Relaxed structures from a DFT study of the gas-phase protolysis MoCl4 + HN(CH3)2 → Mo(N(CH3)2)Cl3 + HCl

They can include metastable forms and fragments. Learned potentials proposed many of the starting structures.

The reactants' complex (2 C, 4 Cl, 7 H, 1 Mo and 1 N atoms, triplet), relaxed in ωB97X-D3(BJ):
15
pbc="F F F"
Mo -0.819 -1.12 -1.222
Cl 1.394 -1.38 -1.576
Cl -1.874 -2.165 0.471
Cl -1.476 -2.589 -2.842
Cl -1.949 0.643 -2.05
C 0.571 1.547 -0.107
H 1.519 1.223 -0.554
H -0.034 2.045 -0.873
H 0.782 2.254 0.712
N -0.144 0.357 0.402
H -1.038 0.669 0.776
C 0.619 -0.254 1.512
H 0.83 0.492 2.295
H 1.568 -0.637 1.116
H 0.049 -1.085 1.941
